Relaxed structures from a DFT study of an O vacancy in amorphous In-Zn oxide (In:Zn = 1:2)

They can include metastable forms and reference structures, such as a clean host or a free molecule. Learned potentials proposed many of the starting structures, and made any amorphous part.

A periodic cell (In24O83Zn48, charge +2), relaxed in r2SCAN:
155
Lattice="12.443 0 0 0 12.443 0 0 0 12.443" pbc="T T T"
O 8.728 6.106 0.003
O 1.59 6.479 0.107
O 8.909 9.582 0.205
O 1.996 0.516 0.435
In 4.125 0.12 0.543
In 11.007 9.456 0.543
O 3.224 10.565 0.496
In 3.827 6.094 0.59
Zn 8.472 2.119 0.653
O 4.88 2.103 0.989
O 4.2 8.157 1.042
O 8.45 0.18 1.098
O 10.526 2.116 1.104
O 11.184 7.515 1.446
O 0.639 9.633 1.369
O 6.587 10.165 1.548
O 5.774 5.896 1.621
In 10.465 0.004 1.746
O 0.694 3.54 1.659
In 0.917 7.566 1.743
Zn 1.129 1.557 1.785
Zn 3.412 3.175 1.764
In 7.849 5.323 1.899
Zn 5.947 8.108 1.958
O 7.672 3.148 2.124
Zn 11.217 3.53 2.266
In 8.443 9.572 2.335
In 3.528 9.804 2.436
O 3.268 5.064 2.465
O 7.82 7.587 2.457
O 10.407 10.334 2.517
O 4.439 11.829 2.544
Zn 5.893 2.425 2.599
O 12.429 0.186 2.707
O 9.818 4.89 2.721
Zn 6.345 11.592 2.931
Zn 10.67 6.579 3.028
Zn 0.506 10.718 3.047
Zn 1.454 4.67 3.124
O 2.588 1.956 3.156
O 0.192 6.162 3.213
O 2.361 7.981 3.316
Zn 8.373 1.798 3.537
O 6.608 0.94 3.636
In 5.049 5.382 3.581
O 5.077 8.941 3.676
Zn 3.161 0.139 3.787
O 9.862 0.566 3.84
O 7.722 10.573 4.026
O 2.297 10.839 3.997
O 7.145 5.373 4.107
O 11.429 3.148 4.234
O 4.993 3.364 4.275
Zn 8.011 7.111 4.38
O 12.425 9.332 4.37
Zn 10.546 9.455 4.434
Zn 9.584 4.105 4.524
In 11.844 1.073 4.567
O 9.979 7.519 4.566
In 0.733 7.432 4.755
In 3.664 8.208 5.042
Zn 8.851 11.756 5.029
O 1.85 4.63 5.066
Zn 6.26 9.729 5.144
In 2.894 2.732 5.15
O 8.302 2.85 5.176
Zn 5.682 1.049 5.319
Zn 6.642 3.864 5.512
O 4.593 6.336 5.457
O 3.663 0.762 5.66
Zn 1.19 10.331 5.697
O 7.239 8.135 5.803
O 5.934 11.567 5.841
O 12.333 11.876 5.84
O 0.877 2.069 5.864
In 12.342 4.106 5.98
O 9.847 10.261 6.003
O 10.221 4.787 6.226
O 1.87 8.431 6.225
Zn 10.515 6.71 6.304
O 0.021 6.293 6.38
Zn 3.249 5.342 6.483
O 4.542 9.318 6.555
Zn 6.254 6.746 6.723
O 8.723 0.096 6.836
O 6.103 2.279 6.823
Zn 8.132 1.915 6.872
Zn 8.568 9.097 6.871
In 4.112 11.355 6.853
O 3.211 3.548 7.148
O 7.132 4.997 7.144
Zn 10.655 11.582 7.185
In 1.091 0.526 7.317
O 2.124 11.088 7.481
Zn 7.006 11.877 7.487
Zn 9.046 4.462 7.738
Zn 1.278 7.185 7.671
O 9.69 7.694 7.711
O 3.088 6.557 8.035
O 12.187 3.615 8.111
O 11.648 0.51 8.228
In 4.413 2.1 8.16
Zn 4.104 8.244 8.155
O 7.484 10.138 8.167
O 5.215 0.085 8.315
O 8.931 2.634 8.469
O 5.886 7.444 8.507
Zn 10.848 2.234 8.645
O 2.37 1.511 8.685
Zn 1.65 3.292 8.675
Zn 6.28 4.46 8.761
Zn 8.428 6.838 9.024
O 10.675 10.523 9.102
O 0.118 7.209 9.192
Zn 6.303 9.223 9.329
O 9.806 5.325 9.396
In 10.825 8.436 9.407
Zn 2.264 10.423 9.351
In 11.883 5.18 9.54
O 4.264 9.82 9.457
O 4.76 3.711 9.611
Zn 8.755 10.5 9.613
Zn 3.382 5.455 9.685
O 1.571 4.811 9.901
O 7.244 5.597 9.989
O 8.804 8.471 10.085
Zn 5.134 12.093 10.114
Zn 8.539 1.501 10.208
In 11.524 12.116 10.248
O 1.175 11.821 10.307
Zn 5.854 6.774 10.45
O 7.996 12.065 10.423
O 10.503 1.466 10.483
Zn 2.039 1.163 10.789
O 4.022 1.099 10.937
O 1.996 9.256 10.9
Zn 8.639 4.661 11.005
O 4.059 6.691 11.005
Zn 0.982 7.651 11.02
O 0.692 2.482 11.163
O 6.283 8.566 11.22
O 8.048 2.908 11.421
O 11.476 8.104 11.39
Zn 4.57 2.882 11.479
O 11.554 4.775 11.639
In 4.207 9.209 11.601
Zn 11.335 2.554 11.841
O 5.458 11.331 11.762
Zn 8.119 7.943 11.858
In 1.219 4.312 12.059
In 1.291 10.986 12.284
In 7.466 11.216 12.317
O 11.512 11.45 12.323
O 3.304 4.084 12.37
Zn 10.706 6.388 12.362

A periodic cell (In24O83Zn48, charge +2), relaxed in HSE06:
155
Lattice="12.443 0 0 0 12.443 0 0 0 12.443" pbc="T T T"
O 8.725 6.109 0.019
O 1.591 6.489 0.115
O 8.912 9.595 0.204
In 4.119 0.12 0.545
O 1.995 0.487 0.459
In 11.003 9.461 0.542
O 3.233 10.556 0.488
In 3.832 6.096 0.597
Zn 8.488 2.13 0.665
O 4.862 2.101 0.998
O 4.2 8.155 1.033
O 8.464 0.184 1.103
O 10.541 2.107 1.118
O 11.195 7.526 1.439
O 0.637 9.635 1.361
O 6.598 10.178 1.536
O 5.776 5.898 1.636
O 0.699 3.549 1.665
In 0.918 7.578 1.736
In 10.461 0.003 1.76
Zn 1.122 1.553 1.786
Zn 3.406 3.183 1.769
In 7.846 5.33 1.916
Zn 5.941 8.115 1.962
O 7.675 3.16 2.125
Zn 11.221 3.528 2.278
In 8.435 9.584 2.323
In 3.527 9.809 2.426
O 3.277 5.075 2.467
O 7.818 7.606 2.454
O 10.391 10.333 2.51
O 4.435 11.824 2.532
Zn 5.901 2.421 2.591
O 12.412 0.191 2.716
O 9.817 4.897 2.728
Zn 6.339 11.59 2.931
Zn 10.678 6.583 3.017
Zn 0.505 10.719 3.039
Zn 1.461 4.69 3.123
O 2.58 1.959 3.162
O 0.206 6.189 3.208
O 2.354 8.003 3.308
Zn 8.365 1.793 3.547
O 6.604 0.938 3.637
In 5.052 5.376 3.582
O 5.059 8.952 3.669
Zn 3.162 0.139 3.774
O 9.862 0.564 3.848
O 7.716 10.564 4.019
O 2.294 10.841 3.978
O 7.14 5.39 4.105
O 11.429 3.138 4.246
O 4.992 3.372 4.27
Zn 8.01 7.13 4.374
O 12.418 9.345 4.371
Zn 10.541 9.451 4.435
Zn 9.589 4.108 4.533
In 11.839 1.071 4.569
O 9.983 7.515 4.561
In 0.728 7.459 4.742
In 3.656 8.212 5.028
Zn 8.845 11.746 5.027
In 2.878 2.719 5.148
O 1.839 4.604 5.065
Zn 6.253 9.722 5.14
O 8.303 2.854 5.176
Zn 5.678 1.044 5.321
O 4.575 6.345 5.437
Zn 6.644 3.861 5.512
O 3.661 0.759 5.648
Zn 1.194 10.343 5.686
O 7.237 8.136 5.809
O 5.923 11.558 5.846
O 12.332 11.888 5.84
O 0.868 2.062 5.869
In 12.341 4.105 5.974
O 9.841 10.258 6.003
O 10.237 4.787 6.229
O 1.867 8.431 6.209
O 0.028 6.297 6.345
Zn 10.521 6.71 6.301
Zn 3.242 5.338 6.468
O 4.513 9.327 6.541
Zn 6.257 6.738 6.72
O 8.708 0.088 6.832
O 6.103 2.266 6.827
In 4.107 11.362 6.848
Zn 8.134 1.909 6.868
Zn 8.573 9.087 6.884
O 3.218 3.539 7.128
O 7.136 4.992 7.148
Zn 10.653 11.577 7.183
In 1.087 0.524 7.316
O 2.13 11.102 7.476
Zn 6.998 11.854 7.485
Zn 9.062 4.447 7.738
Zn 1.255 7.181 7.655
O 9.706 7.69 7.719
O 3.063 6.552 8.021
In 4.409 2.098 8.141
O 12.192 3.626 8.105
Zn 4.09 8.24 8.134
O 11.661 0.489 8.234
O 7.487 10.13 8.186
O 5.195 0.083 8.316
O 8.958 2.618 8.455
O 5.858 7.436 8.497
Zn 10.872 2.218 8.643
Zn 1.661 3.3 8.645
O 2.368 1.514 8.67
Zn 6.293 4.448 8.771
Zn 8.458 6.822 9.044
O 10.685 10.509 9.113
O 0.105 7.199 9.19
Zn 6.279 9.213 9.317
O 9.818 5.313 9.398
In 10.828 8.432 9.411
Zn 2.27 10.437 9.357
In 11.888 5.172 9.547
O 4.254 9.808 9.466
O 4.768 3.679 9.593
Zn 8.761 10.485 9.625
Zn 3.354 5.478 9.687
O 1.565 4.796 9.902
O 7.244 5.597 9.99
O 8.818 8.456 10.092
Zn 5.109 12.119 10.124
Zn 8.577 1.496 10.211
O 1.171 11.817 10.321
In 11.528 12.093 10.25
Zn 5.854 6.783 10.44
O 8.036 12.057 10.445
O 10.542 1.451 10.48
Zn 2.024 1.159 10.793
O 1.997 9.258 10.903
O 3.996 1.098 10.958
Zn 8.632 4.669 11.018
O 4.067 6.666 11.016
Zn 0.974 7.662 11.025
O 0.711 2.489 11.214
O 6.275 8.566 11.214
O 8.09 2.9 11.422
O 11.474 8.119 11.387
Zn 4.542 2.885 11.476
O 11.57 4.792 11.635
In 4.207 9.206 11.602
O 5.474 11.366 11.769
Zn 11.35 2.534 11.853
Zn 8.117 7.959 11.863
In 1.22 4.324 12.069
In 1.298 10.978 12.287
In 7.473 11.239 12.323
O 11.518 11.438 12.32
O 3.298 4.099 12.378
Zn 10.704 6.398 12.359

A periodic cell (In24O83Zn48), relaxed in r2SCAN:
155
Lattice="12.443 0 0 0 12.443 0 0 0 12.443" pbc="T T T"
O 3.342 4.033 0.017
O 8.81 6.095 0.013
O 11.466 11.496 0.031
O 1.69 6.482 0.217
O 8.916 9.567 0.246
O 3.584 10.481 0.153
In 4.363 0.054 0.319
In 3.952 5.967 0.611
Zn 8.756 2.065 0.682
In 11.043 9.491 0.662
O 4.957 2.097 0.774
O 4.506 7.962 0.91
O 2.259 0.198 1.02
O 8.584 0.161 1.182
O 10.654 2.131 1.241
Zn 1.015 1.673 1.462
O 11.38 7.509 1.461
O 0.628 9.793 1.54
O 6.57 10.342 1.494
O 5.966 5.635 1.664
Zn 3.546 3.13 1.78
O 0.712 3.725 1.791
In 1.119 7.743 1.777
In 8.104 5.309 1.92
Zn 6.117 7.66 1.949
In 10.606 12.405 1.888
Zn 6.324 2.266 1.975
In 4.314 9.819 2.037
O 7.981 3.148 2.173
In 8.376 9.621 2.342
Zn 11.287 3.549 2.434
O 7.979 7.57 2.434
O 4.566 11.898 2.418
O 3.479 5.081 2.574
O 10.38 10.259 2.632
O 0.056 0.461 2.71
O 10.011 5.001 2.814
O 2.638 8.743 2.927
Zn 2.808 0.181 3.022
Zn 6.462 11.719 2.979
Zn 1.601 4.789 3.133
Zn 10.97 6.642 3.12
O 2.728 2.124 3.175
O 0.512 6.439 3.333
Zn 1.296 10.231 3.424
O 6.658 1.117 3.489
O 5.355 8.688 3.571
Zn 8.473 1.832 3.722
In 5.322 5.162 3.682
O 9.875 0.519 3.966
O 7.465 5.326 4.105
O 7.734 10.608 4.061
O 11.299 3.134 4.365
Zn 8.153 7.148 4.398
Zn 10.803 9.455 4.423
O 2.464 11.362 4.418
In 11.898 1.094 4.578
Zn 9.386 4.242 4.597
O 10.098 7.572 4.569
O 5.074 3.334 4.689
In 3.744 8.058 4.758
O 0.265 9.191 4.79
Zn 5.406 1.221 4.91
O 1.787 4.683 5.091
In 1.219 7.257 5.114
Zn 6.246 9.696 5.094
Zn 8.934 11.685 5.131
In 2.848 2.817 5.183
O 8.27 2.805 5.388
O 5.704 11.641 5.448
O 4.802 6.248 5.461
O 7.294 8.159 5.787
O 0.884 2.097 5.884
Zn 6.617 3.791 5.853
O 12.213 11.915 5.906
O 3.807 1.153 6.016
In 12.293 4.145 5.977
O 9.945 10.217 6.004
O 10.24 4.881 6.224
In 3.721 11.409 6.178
Zn 10.639 6.8 6.302
O 4.368 9.345 6.297
Zn 0.679 10.163 6.435
Zn 3.299 5.506 6.517
O 0.085 6.335 6.582
Zn 6.325 6.761 6.752
Zn 8.639 9.063 6.864
Zn 8.029 1.749 7.037
O 8.452 12.343 6.999
O 3.193 3.704 7.193
O 7.27 5.095 7.191
Zn 6.54 11.72 7.224
In 1.039 0.564 7.336
Zn 10.808 11.452 7.251
O 6.248 2.546 7.511
O 2.077 11.191 7.455
Zn 9.093 4.364 7.69
O 9.731 7.667 7.719
Zn 1.143 7.348 8.031
In 4.295 1.944 8.079
O 12.225 3.613 8.074
O 2.99 6.725 8.063
Zn 4.187 8.482 8.059
O 0.441 9.174 8.139
O 7.402 10.137 8.063
O 4.959 12.342 8.139
O 11.647 0.442 8.344
O 9.069 2.548 8.441
Zn 1.732 3.448 8.488
O 5.84 7.529 8.469
Zn 10.971 2.204 8.594
O 2.218 1.598 8.728
Zn 6.337 4.124 8.751
Zn 8.66 11.3 8.909
Zn 8.558 6.602 8.994
O 10.51 10.593 9.08
In 10.882 8.547 9.343
Zn 1.82 10.209 9.309
O 9.786 5.099 9.447
Zn 6.938 8.939 9.435
O 12.402 6.94 9.5
O 3.918 9.847 9.485
O 4.588 3.698 9.609
In 11.843 4.993 9.637
Zn 3.336 5.401 9.608
O 7.185 5.414 9.935
Zn 4.747 11.683 9.9
O 1.561 4.626 10.04
O 8.761 8.216 10.04
Zn 8.765 1.71 10.247
Zn 5.841 6.661 10.298
In 11.283 12.099 10.427
O 10.782 1.726 10.513
O 1.018 11.761 10.471
O 8.781 12.219 10.548
Zn 1.871 1.121 10.649
O 3.802 0.942 10.873
O 4.052 6.595 10.977
Zn 8.601 4.668 11.063
O 1.847 9.135 11.104
Zn 0.801 7.568 11.163
O 6.269 8.436 11.181
Zn 4.406 2.786 11.321
O 11.343 8.233 11.426
In 4.059 8.821 11.358
O 5.893 11.791 11.434
O 8.114 2.91 11.559
O 11.604 4.742 11.758
O 0.902 2.248 11.925
Zn 8.158 7.938 11.861
Zn 11.405 2.677 11.998
In 1.27 4.361 12.2
In 7.701 11.301 12.214
Zn 10.766 6.455 12.382
In 1.451 10.941 12.405

A periodic cell (In24O83Zn48), relaxed in HSE06:
155
Lattice="12.443 0 0 0 12.443 0 0 0 12.443" pbc="T T T"
O 3.341 4.049 0.014
O 8.799 6.09 0.034
O 11.439 11.486 0.032
O 1.68 6.483 0.218
O 3.59 10.474 0.151
In 4.357 0.051 0.332
O 8.908 9.576 0.25
In 3.946 5.975 0.612
Zn 8.77 2.08 0.691
In 11.032 9.492 0.661
O 4.944 2.094 0.793
O 4.508 7.958 0.903
O 2.248 0.179 1.019
O 8.592 0.171 1.185
O 10.667 2.133 1.233
Zn 0.998 1.659 1.446
O 11.377 7.514 1.453
O 0.622 9.781 1.517
O 6.576 10.343 1.503
O 5.962 5.641 1.685
Zn 3.538 3.138 1.781
O 0.719 3.727 1.78
In 1.11 7.741 1.766
In 8.091 5.309 1.943
In 10.599 12.402 1.887
Zn 6.317 2.258 1.99
Zn 6.108 7.658 1.97
In 4.306 9.807 2.026
O 7.969 3.152 2.17
In 8.37 9.627 2.341
Zn 11.296 3.543 2.433
O 7.975 7.584 2.442
O 4.555 11.874 2.412
O 3.481 5.087 2.566
O 10.367 10.254 2.627
O 0.032 0.472 2.709
O 10.004 4.995 2.817
O 2.631 8.735 2.905
Zn 2.809 0.187 3.014
Zn 6.443 11.706 2.997
Zn 1.602 4.794 3.127
Zn 10.962 6.642 3.109
O 2.733 2.127 3.184
O 0.51 6.444 3.318
Zn 1.298 10.21 3.415
O 6.649 1.107 3.497
O 5.328 8.69 3.571
Zn 8.463 1.817 3.717
In 5.306 5.166 3.687
O 9.877 0.517 3.971
O 7.441 5.334 4.113
O 7.729 10.601 4.064
O 11.321 3.13 4.367
Zn 8.158 7.151 4.398
Zn 10.799 9.452 4.428
O 2.456 11.361 4.402
In 11.896 1.089 4.578
Zn 9.431 4.223 4.603
O 10.106 7.564 4.572
O 5.079 3.347 4.685
In 3.73 8.057 4.76
O 0.264 9.192 4.788
Zn 5.413 1.245 4.93
O 1.778 4.663 5.083
In 1.209 7.262 5.087
Zn 6.237 9.685 5.09
Zn 8.926 11.682 5.138
In 2.84 2.809 5.185
O 8.288 2.808 5.375
O 4.793 6.252 5.455
O 5.693 11.636 5.46
Zn 6.654 3.824 5.83
O 7.298 8.161 5.788
O 0.879 2.09 5.889
O 12.219 11.927 5.911
O 3.803 1.154 6.015
In 12.306 4.136 5.982
O 9.947 10.225 6.008
In 3.711 11.411 6.137
O 10.27 4.873 6.229
Zn 10.649 6.795 6.309
O 4.344 9.347 6.287
Zn 0.709 10.174 6.424
Zn 3.284 5.508 6.512
O 0.103 6.339 6.561
Zn 6.324 6.762 6.744
Zn 8.643 9.065 6.867
Zn 8.033 1.762 7.034
O 8.432 12.351 7.002
O 3.181 3.702 7.184
O 7.298 5.111 7.202
Zn 6.524 11.715 7.237
In 1.049 0.568 7.337
Zn 10.836 11.437 7.259
O 2.099 11.217 7.438
O 6.245 2.565 7.472
Zn 9.119 4.35 7.691
O 9.742 7.672 7.722
Zn 1.13 7.35 8.021
In 4.299 1.96 8.06
O 12.224 3.62 8.082
O 2.981 6.727 8.06
Zn 4.185 8.49 8.056
O 0.469 9.189 8.13
O 7.408 10.141 8.071
O 4.988 12.393 8.177
O 11.674 0.426 8.357
O 9.09 2.535 8.436
Zn 1.732 3.441 8.499
O 5.835 7.528 8.462
Zn 10.991 2.185 8.606
O 2.224 1.596 8.728
Zn 6.335 4.124 8.739
Zn 8.67 11.315 8.896
Zn 8.555 6.585 8.988
O 10.516 10.587 9.091
Zn 1.828 10.209 9.308
O 9.792 5.098 9.447
In 10.861 8.542 9.354
Zn 6.939 8.928 9.426
O 12.382 6.951 9.492
O 3.924 9.851 9.493
O 4.585 3.684 9.597
In 11.845 5.005 9.633
Zn 3.326 5.414 9.615
O 7.174 5.405 9.939
Zn 4.751 11.707 9.921
O 1.555 4.636 10.04
O 8.756 8.195 10.036
Zn 8.779 1.699 10.248
Zn 5.844 6.67 10.296
In 11.289 12.081 10.437
O 10.794 1.694 10.518
O 1.013 11.746 10.495
O 8.763 12.21 10.55
Zn 1.87 1.105 10.649
O 3.793 0.936 10.905
O 4.057 6.595 10.984
Zn 8.587 4.676 11.068
O 1.862 9.128 11.108
Zn 0.794 7.58 11.157
O 6.266 8.435 11.176
Zn 4.394 2.783 11.322
O 11.335 8.238 11.425
In 4.066 8.822 11.356
O 5.894 11.8 11.469
O 8.144 2.906 11.554
O 11.614 4.745 11.743
O 0.912 2.257 11.92
Zn 8.156 7.949 11.861
Zn 11.417 2.675 11.986
In 1.273 4.363 12.197
In 7.704 11.319 12.229
Zn 10.755 6.45 12.385
In 1.469 10.919 12.405

A periodic cell (In24O83Zn48), relaxed in r2SCAN:
155
Lattice="12.443 0 0 0 12.443 0 0 0 12.443" pbc="T T T"
O 3.264 4.248 -0.001
Zn 10.757 6.392 0.044
O 8.781 5.999 0.116
O 1.408 6.477 0.12
O 8.863 9.545 0.216
O 3.853 10.604 0.17
Zn 7.645 1.808 0.549
In 4.411 0.338 0.573
In 11.009 9.524 0.569
In 3.684 6.249 0.675
O 2.245 0.143 1.078
O 4.871 2.356 1.108
O 0.657 9.764 1.219
Zn 0.739 1.524 1.262
O 11.021 1.993 1.285
O 8.351 12.418 1.34
O 11.272 7.565 1.505
O 6.408 10.049 1.575
O 5.757 6.003 1.672
Zn 6.186 7.954 1.658
O 3.166 8.11 1.666
In 10.442 0.012 1.831
Zn 3.265 3.281 1.813
O 0.77 3.727 1.813
In 1.027 7.763 1.789
In 7.934 5.252 1.97
O 7.641 3.065 2.106
In 8.388 9.631 2.332
In 4.162 9.957 2.258
Zn 11.33 3.552 2.398
O 8.004 7.582 2.456
O 10.37 10.321 2.541
O 3.325 5.181 2.576
Zn 6.729 11.847 2.646
O 4.68 12.004 2.56
O 0.029 0.183 2.748
Zn 5.806 2.571 2.813
O 9.928 4.912 2.808
Zn 0.668 10.794 2.917
Zn 2.791 0.167 3.087
Zn 10.876 6.595 3.108
O 2.699 2.053 3.248
Zn 1.508 4.834 3.224
O 0.432 6.442 3.347
Zn 8.378 1.871 3.646
In 5.124 5.483 3.65
O 5.152 8.706 3.666
O 6.604 1.027 3.753
O 2.503 10.812 3.814
O 9.88 0.624 3.932
O 0.22 9.205 3.957
O 7.748 10.704 4.029
O 7.255 5.379 4.093
O 11.428 3.145 4.345
Zn 10.786 9.388 4.3
O 5.082 3.503 4.443
Zn 8.126 7.118 4.381
In 11.925 1.081 4.577
Zn 9.61 4.131 4.609
O 10.083 7.518 4.618
Zn 5.258 0.544 4.966
In 0.988 7.579 5.048
In 3.65 8.077 4.958
Zn 6.293 9.693 4.987
O 1.888 4.631 5.123
Zn 9.047 11.72 5.123
In 2.963 2.76 5.191
O 8.279 2.918 5.296
Zn 1.485 10.408 5.53
O 4.731 6.278 5.608
Zn 6.662 3.987 5.684
O 0.122 11.827 5.723
O 7.293 8.178 5.754
O 0.914 2.076 5.896
O 10.083 10.22 5.906
O 5.68 11.333 5.885
In 12.4 4.143 6.001
O 3.819 1.043 6.099
O 10.304 4.832 6.263
Zn 10.633 6.756 6.369
Zn 3.174 5.45 6.522
O 0.113 6.303 6.465
O 4.451 9.016 6.6
Zn 8.729 9.063 6.726
Zn 6.26 6.923 6.812
O 0.593 9.062 6.786
O 8.602 0.082 6.899
Zn 8.063 1.919 6.964
Zn 11.628 10.602 7.101
O 3.207 3.649 7.201
In 1.179 0.535 7.301
O 7.319 5.278 7.292
O 6.269 2.735 7.401
In 4.232 10.959 7.381
Zn 6.865 11.833 7.356
O 2.192 11.156 7.514
Zn 9.159 4.409 7.747
O 9.616 7.625 7.729
Zn 1.07 7.468 7.855
In 4.367 2.013 8.026
O 7.743 10.201 7.994
O 12.259 3.631 8.091
O 2.855 6.609 8.105
O 11.752 0.283 8.225
Zn 4.145 8.051 8.282
O 5.333 0.079 8.45
O 9.176 2.57 8.414
Zn 11.103 2.083 8.477
Zn 9.209 11.399 8.528
Zn 1.759 3.422 8.556
Zn 6.274 4.195 8.731
O 2.335 1.572 8.75
O 6.008 7.539 8.758
Zn 8.172 6.565 8.882
O 10.881 10.351 8.986
O 3.951 9.779 9.23
Zn 2.015 10.369 9.347
O 12.371 7.13 9.352
Zn 6.977 9.193 9.422
O 9.755 5.281 9.453
In 10.522 8.344 9.507
In 11.832 5.099 9.593
O 4.535 3.772 9.659
Zn 3.27 5.452 9.782
O 1.483 4.675 10.035
O 7.083 5.249 10.126
O 8.491 8.092 10.129
Zn 8.96 1.638 10.173
O 8.936 12.138 10.323
O 10.988 1.696 10.409
In 11.428 12.076 10.357
Zn 5.483 12.322 10.353
O 1.15 11.817 10.484
Zn 1.991 1.189 10.668
Zn 5.864 6.563 10.662
O 6.218 10.474 10.696
O 1.957 9.208 10.938
O 3.946 1.052 11.048
O 3.966 6.838 11.019
Zn 8.674 4.661 11.075
Zn 0.821 7.673 11.09
In 4.458 9.151 11.227
O 11.281 8.125 11.445
Zn 4.348 2.971 11.455
O 8.705 2.825 11.682
O 11.473 4.706 11.712
O 0.984 2.238 11.894
O 6.418 0.486 12.024
Zn 10.845 2.755 11.983
Zn 8.128 7.818 12.014
In 7.763 11.249 11.981
O 6.118 7.953 12.056
In 1.14 4.317 12.188
In 1.727 10.897 12.301
O 11.255 11.54 12.406

A periodic cell (In24O83Zn48), relaxed in HSE06:
155
Lattice="12.443 0 0 0 12.443 0 0 0 12.443" pbc="T T T"
Zn 10.753 6.389 0.039
O 8.778 5.993 0.131
O 1.404 6.474 0.099
O 8.851 9.566 0.211
O 3.853 10.585 0.164
Zn 7.647 1.813 0.547
In 4.404 0.335 0.567
In 10.997 9.519 0.567
In 3.687 6.248 0.671
O 2.238 0.115 1.064
O 4.849 2.347 1.109
Zn 0.729 1.497 1.244
O 0.648 9.751 1.213
O 11.031 1.98 1.29
O 8.355 12.408 1.335
O 11.285 7.567 1.491
Zn 6.196 7.944 1.642
O 3.168 8.107 1.644
O 6.375 10.005 1.603
O 5.755 6.01 1.676
In 1.04 7.753 1.744
In 10.439 0.003 1.837
Zn 3.251 3.288 1.814
O 0.777 3.759 1.815
In 7.942 5.25 1.984
O 7.636 3.072 2.102
In 8.369 9.645 2.314
In 4.154 9.948 2.265
Zn 11.349 3.54 2.408
O 8.015 7.599 2.445
O 10.35 10.311 2.531
O 4.679 11.992 2.526
O 3.334 5.191 2.57
Zn 6.715 11.845 2.638
O 0.018 0.176 2.755
Zn 5.8 2.57 2.807
O 9.939 4.911 2.811
Zn 0.677 10.788 2.899
Zn 2.798 0.168 3.064
Zn 10.885 6.604 3.096
Zn 1.518 4.875 3.224
O 2.7 2.051 3.254
O 0.454 6.494 3.332
Zn 8.364 1.86 3.65
In 5.122 5.492 3.646
O 6.589 1.024 3.75
O 5.105 8.726 3.701
O 2.505 10.815 3.791
O 9.883 0.622 3.93
O 0.211 9.268 4.031
O 7.741 10.708 4.016
O 7.25 5.398 4.076
Zn 10.765 9.395 4.298
O 11.439 3.131 4.354
O 5.082 3.522 4.428
Zn 8.126 7.136 4.367
In 11.929 1.074 4.577
Zn 9.629 4.126 4.614
O 10.088 7.517 4.609
Zn 5.273 0.541 4.996
In 0.989 7.608 5.041
In 3.645 8.082 5
Zn 6.289 9.699 4.978
O 1.876 4.617 5.12
Zn 9.041 11.72 5.123
In 2.946 2.757 5.188
O 8.28 2.925 5.287
Zn 1.454 10.417 5.508
O 4.728 6.28 5.6
Zn 6.66 3.984 5.672
O 7.293 8.185 5.749
O 0.118 11.848 5.745
O 0.908 2.068 5.905
O 10.073 10.224 5.915
O 5.661 11.321 5.906
In 12.405 4.14 6.002
O 3.827 1.073 6.093
O 10.324 4.828 6.262
O 0.122 6.31 6.43
Zn 10.64 6.755 6.36
Zn 3.172 5.449 6.52
O 4.431 9.013 6.639
Zn 8.729 9.053 6.735
Zn 6.267 6.924 6.806
O 0.607 9.065 6.815
O 8.572 0.084 6.893
Zn 8.067 1.927 6.959
Zn 11.639 10.567 7.098
O 3.202 3.648 7.193
In 1.173 0.536 7.312
O 7.325 5.276 7.295
O 6.263 2.728 7.399
In 4.227 10.944 7.41
Zn 6.855 11.81 7.371
O 2.203 11.177 7.531
Zn 9.174 4.405 7.743
O 9.629 7.62 7.729
Zn 1.057 7.441 7.851
In 4.36 2.016 8.009
O 7.76 10.201 8.005
O 12.261 3.645 8.09
O 2.852 6.603 8.112
O 11.766 0.286 8.252
Zn 4.139 8.046 8.317
O 9.193 2.564 8.4
O 5.318 0.076 8.452
Zn 11.122 2.086 8.494
Zn 9.226 11.409 8.51
Zn 1.762 3.422 8.556
O 2.336 1.574 8.748
Zn 6.267 4.19 8.727
O 6.013 7.538 8.757
Zn 8.181 6.547 8.89
O 10.883 10.349 8.993
O 12.346 7.113 9.346
O 3.954 9.778 9.27
Zn 6.999 9.183 9.424
Zn 2.008 10.38 9.356
O 9.76 5.263 9.455
In 10.521 8.348 9.5
In 11.83 5.091 9.602
O 4.529 3.763 9.653
Zn 3.259 5.454 9.801
O 1.475 4.67 10.04
O 7.079 5.235 10.126
O 8.506 8.076 10.125
Zn 8.98 1.653 10.164
O 8.944 12.152 10.306
O 11 1.689 10.424
In 11.433 12.074 10.367
Zn 5.483 12.321 10.355
O 1.141 11.819 10.515
Zn 1.996 1.177 10.671
Zn 5.869 6.564 10.65
O 6.252 10.482 10.698
O 1.904 9.215 10.924
O 3.977 6.841 11.028
O 3.95 1.043 11.06
Zn 8.665 4.664 11.082
Zn 0.797 7.673 11.075
In 4.518 9.168 11.24
O 11.256 8.127 11.438
Zn 4.339 2.971 11.456
O 8.711 2.823 11.68
O 11.479 4.701 11.71
O 1.013 2.248 11.905
In 7.804 11.283 11.949
O 6.422 0.48 12.03
Zn 10.84 2.753 11.992
Zn 8.144 7.825 12.011
O 6.137 7.953 12.034
In 1.143 4.317 12.191
In 1.74 10.864 12.298
O 3.263 4.263 12.437
O 11.216 11.527 12.405
